Relaxed structures: monolayer PtTe2 on RuAl(110)

The learned potential PET-MAD placed the sheet on the contact. DFT then relaxed the sheet and the contact's outer planes.

The sheet on a slab of the contact (Al60Pt11Ru60Te22), relaxed in r2SCAN+rVV10:
153
Lattice="-1.9793 10.2847 0 -13.8551 -3.4282 0 0 0 27.9157" pbc="T T F"
Ru -6.928 -1.714 7.037
Al -9.402 -1.428 7.038
Ru -11.876 -1.143 7.037
Ru 0 0 7.037
Al -2.474 0.286 7.038
Ru -4.948 0.571 7.037
Al -7.422 0.857 7.038
Ru -9.897 1.143 7.037
Al -12.371 1.428 7.038
Al -0.495 2.571 7.038
Ru -2.969 2.857 7.037
Al -5.443 3.143 7.038
Ru -7.917 3.428 7.037
Al -10.391 3.714 7.038
Ru -12.865 4 7.037
Ru -0.99 5.142 7.037
Al -3.464 5.428 7.038
Ru -5.938 5.714 7.037
Al -8.412 5.999 7.038
Ru -10.886 6.285 7.037
Al -13.36 6.571 7.038
Al -1.485 7.714 7.038
Ru -3.959 7.999 7.037
Al -6.433 8.285 7.038
Ru -10.391 -2.571 9.125
Al -12.865 -2.285 9.139
Ru -3.464 -0.857 9.125
Al -5.938 -0.571 9.139
Ru -8.412 -0.286 9.125
Al -10.886 0 9.139
Ru -13.36 0.286 9.125
Ru -1.484 1.428 9.125
Al -3.959 1.714 9.139
Ru -6.433 2 9.125
Al -8.907 2.286 9.139
Ru -11.381 2.571 9.125
Al -13.855 2.857 9.139
Al -1.979 4 9.139
Ru -4.453 4.285 9.125
Al -6.928 4.571 9.139
Ru -9.402 4.857 9.125
Al -11.876 5.142 9.139
Ru -14.35 5.428 9.125
Ru -2.474 6.571 9.125
Al -4.948 6.857 9.139
Ru -7.422 7.142 9.125
Al -9.896 7.428 9.139
Al -2.969 9.142 9.139
Ru -6.928 -1.714 11.236
Al -9.402 -1.428 11.206
Ru -11.876 -1.143 11.236
Ru 0 0 11.236
Al -2.474 0.286 11.206
Ru -4.948 0.571 11.236
Al -7.422 0.857 11.206
Ru -9.897 1.143 11.236
Al -12.371 1.428 11.206
Al -0.495 2.571 11.206
Ru -2.969 2.857 11.236
Al -5.443 3.143 11.206
Ru -7.917 3.428 11.236
Al -10.391 3.714 11.206
Ru -12.865 4 11.236
Ru -0.99 5.142 11.236
Al -3.464 5.428 11.206
Ru -5.938 5.714 11.236
Al -8.412 5.999 11.206
Ru -10.886 6.285 11.236
Al -13.36 6.571 11.206
Al -1.485 7.714 11.206
Ru -3.959 7.999 11.236
Al -6.433 8.285 11.206
Ru -10.391 -2.571 13.299
Ru -3.464 -0.857 13.299
Ru -8.412 -0.286 13.299
Ru -13.36 0.286 13.299
Ru -1.484 1.428 13.299
Ru -6.433 2 13.299
Ru -11.381 2.571 13.299
Ru -4.453 4.285 13.299
Ru -9.402 4.857 13.299
Ru -14.35 5.428 13.299
Ru -2.474 6.571 13.299
Ru -7.422 7.142 13.299
Al -12.865 -2.285 13.363
Al -5.938 -0.571 13.363
Al -10.886 0 13.363
Al -3.959 1.714 13.363
Al -8.907 2.286 13.363
Al -13.855 2.857 13.363
Al -1.979 4 13.363
Al -6.928 4.571 13.363
Al -11.876 5.142 13.363
Al -4.948 6.857 13.363
Al -9.896 7.428 13.363
Al -2.969 9.142 13.363
Al -9.406 -1.388 15.271
Al -2.413 0.227 15.309
Al -7.418 0.858 15.279
Al -12.433 1.484 15.295
Al -0.497 2.575 15.29
Al -5.456 3.127 15.299
Al -10.452 3.704 15.305
Al -3.49 5.426 15.318
Al -8.402 5.984 15.301
Al -13.335 6.558 15.323
Al -1.484 7.704 15.341
Al -6.367 8.294 15.294
Ru -13.808 -3.399 15.416
Ru -1.044 5.104 15.434
Ru -4.906 0.594 15.456
Ru -9.953 1.092 15.537
Ru -12.905 4.022 15.49
Ru -5.928 5.693 15.539
Ru -10.864 6.361 15.536
Ru -3.911 7.971 15.492
Ru -7.984 3.43 15.569
Ru -8.82 8.559 15.622
Ru -2.964 2.836 15.708
Ru -11.924 -1.111 15.779
Te -13.431 -2.604 17.791
Te -11.345 0.753 17.81
Te -3.707 1.105 17.753
Te -1.695 4.293 17.773
Te -9.268 4.203 17.924
Te -5.563 4.533 17.92
Te -11.293 7.529 17.883
Te -7.493 7.798 17.905
Te -7.523 0.982 18.006
Te -13.306 4.18 17.995
Te -3.541 7.809 17.989
Pt -11.368 -1.54 19.198
Pt -1.53 2.03 19.244
Pt -7.475 -1.39 19.34
Pt -13.37 1.909 19.306
Pt -15.337 5.409 19.327
Pt -3.52 5.522 19.344
Pt -5.501 8.989 19.322
Pt -5.537 2.174 19.37
Pt -11.389 5.356 19.412
Pt -7.497 5.538 19.43
Pt -9.459 1.991 19.497
Te -13.33 -0.389 20.649
Te -1.505 -0.21 20.676
Te -5.521 -0.148 20.703
Te -3.47 3.224 20.733
Te -13.358 6.548 20.711
Te -1.453 6.491 20.747
Te -9.504 -0.363 20.763
Te -11.446 3.078 20.839
Te -7.488 3.275 20.847
Te -9.472 6.648 20.838
Te -5.485 6.683 20.789

The sheet on a slab of the contact (Al72Pt11Ru72Te22), relaxed in r2SCAN+rVV10:
177
Lattice="-1.9793 10.2847 0 -13.8551 -3.4282 0 0 0 30.0231" pbc="T T F"
Ru -10.391 -2.571 7.031
Ru -3.464 -0.857 7.031
Ru -8.412 -0.286 7.031
Ru -13.36 0.286 7.031
Ru -1.484 1.428 7.031
Ru -6.433 2 7.031
Ru -11.381 2.571 7.031
Ru -4.453 4.285 7.031
Ru -9.402 4.857 7.031
Ru -14.35 5.428 7.031
Ru -2.474 6.571 7.031
Ru -7.422 7.142 7.031
Al -12.865 -2.285 7.055
Al -5.938 -0.571 7.055
Al -10.886 0 7.055
Al -3.959 1.714 7.055
Al -8.907 2.286 7.055
Al -13.855 2.857 7.055
Al -1.979 4 7.055
Al -6.928 4.571 7.055
Al -11.876 5.142 7.055
Al -4.948 6.857 7.055
Al -9.896 7.428 7.055
Al -2.969 9.142 7.055
Ru -6.928 -1.714 9.146
Al -9.402 -1.428 9.113
Ru -11.876 -1.143 9.146
Ru 0 0 9.146
Al -2.474 0.286 9.113
Ru -4.948 0.571 9.146
Al -7.422 0.857 9.113
Ru -9.897 1.143 9.146
Al -12.371 1.428 9.113
Al -0.495 2.571 9.113
Ru -2.969 2.857 9.146
Al -5.443 3.143 9.113
Ru -7.917 3.428 9.146
Al -10.391 3.714 9.113
Ru -12.865 4 9.146
Ru -0.99 5.142 9.146
Al -3.464 5.428 9.113
Ru -5.938 5.714 9.146
Al -8.412 5.999 9.113
Ru -10.886 6.285 9.146
Al -13.36 6.571 9.113
Al -1.485 7.714 9.113
Ru -3.959 7.999 9.146
Al -6.433 8.285 9.113
Ru -10.391 -2.571 11.212
Al -12.865 -2.285 11.24
Ru -3.464 -0.857 11.212
Al -5.938 -0.571 11.24
Ru -8.412 -0.286 11.212
Al -10.886 0 11.24
Ru -13.36 0.286 11.212
Ru -1.484 1.428 11.212
Al -3.959 1.714 11.24
Ru -6.433 2 11.212
Al -8.907 2.286 11.24
Ru -11.381 2.571 11.212
Al -13.855 2.857 11.24
Al -1.979 4 11.24
Ru -4.453 4.285 11.212
Al -6.928 4.571 11.24
Ru -9.402 4.857 11.212
Al -11.876 5.142 11.24
Ru -14.35 5.428 11.212
Ru -2.474 6.571 11.212
Al -4.948 6.857 11.24
Ru -7.422 7.142 11.212
Al -9.896 7.428 11.24
Al -2.969 9.142 11.24
Ru -6.928 -1.714 13.341
Al -9.402 -1.428 13.318
Ru -11.876 -1.143 13.341
Ru 0 0 13.341
Al -2.474 0.286 13.318
Ru -4.948 0.571 13.341
Al -7.422 0.857 13.318
Ru -9.897 1.143 13.341
Al -12.371 1.428 13.318
Al -0.495 2.571 13.318
Ru -2.969 2.857 13.341
Al -5.443 3.143 13.318
Ru -7.917 3.428 13.341
Al -10.391 3.714 13.318
Ru -12.865 4 13.341
Ru -0.99 5.142 13.341
Al -3.464 5.428 13.318
Ru -5.938 5.714 13.341
Al -8.412 5.999 13.318
Ru -10.886 6.285 13.341
Al -13.36 6.571 13.318
Al -1.485 7.714 13.318
Ru -3.959 7.999 13.341
Al -6.433 8.285 13.318
Ru -10.391 -2.571 15.414
Ru -3.464 -0.857 15.414
Ru -8.412 -0.286 15.414
Ru -13.36 0.286 15.414
Ru -1.484 1.428 15.414
Ru -6.433 2 15.414
Ru -11.381 2.571 15.414
Ru -4.453 4.285 15.414
Ru -9.402 4.857 15.414
Ru -14.35 5.428 15.414
Ru -2.474 6.571 15.414
Ru -7.422 7.142 15.414
Al -12.865 -2.285 15.467
Al -5.938 -0.571 15.467
Al -10.886 0 15.467
Al -3.959 1.714 15.467
Al -8.907 2.286 15.467
Al -13.855 2.857 15.467
Al -1.979 4 15.467
Al -6.928 4.571 15.467
Al -11.876 5.142 15.467
Al -4.948 6.857 15.467
Al -9.896 7.428 15.467
Al -2.969 9.142 15.467
Al -9.347 -1.487 17.416
Al -2.475 0.325 17.382
Al -7.423 0.864 17.401
Al -12.386 1.414 17.411
Al -0.495 2.574 17.393
Al -5.507 3.202 17.408
Al -10.416 3.715 17.429
Al -15.33 4.27 17.411
Al -3.524 5.412 17.417
Al -13.294 6.582 17.403
Al -6.411 8.271 17.433
Ru -6.885 -1.68 17.525
Ru -7.971 3.389 17.541
Al -8.411 5.991 17.452
Ru -11.839 -1.115 17.566
Ru -3.025 2.803 17.633
Ru -12.855 3.98 17.646
Ru -5.976 5.738 17.602
Ru -10.839 6.261 17.603
Ru -3.937 8.07 17.642
Ru -1.055 5.146 17.675
Ru -15.749 6.846 17.711
Ru -9.892 1.121 17.809
Ru -4.993 0.61 17.86
Te -6.501 -0.911 19.909
Te -10.64 -0.618 19.862
Te -4.407 2.475 19.915
Te -8.605 2.592 19.89
Te -12.481 2.818 20.032
Te -2.339 5.922 20.039
Te -14.423 6.084 20.013
Te -4.37 9.245 19.992
Te -0.592 2.705 20.125
Te -6.375 5.897 20.112
Te -10.461 6.085 20.103
Pt -4.445 0.176 21.295
Pt -8.456 0.311 21.34
Pt -0.55 0.325 21.448
Pt -6.437 3.626 21.423
Pt -8.409 7.117 21.446
Pt -12.427 7.271 21.427
Pt -12.459 0.458 21.486
Pt -14.421 3.826 21.538
Pt -10.443 3.803 21.461
Pt -4.459 7.076 21.523
Pt -2.525 3.712 21.619
Te -6.411 1.32 22.748
Te -12.449 -1.869 22.811
Te -8.437 -1.925 22.783
Te -10.384 1.504 22.848
Te -6.432 8.266 22.822
Te -2.588 1.348 22.867
Te -8.379 4.769 22.87
Te -12.412 4.966 22.904
Te -2.542 8.364 22.947
Te -14.405 1.57 22.965
Te -4.511 4.802 22.956
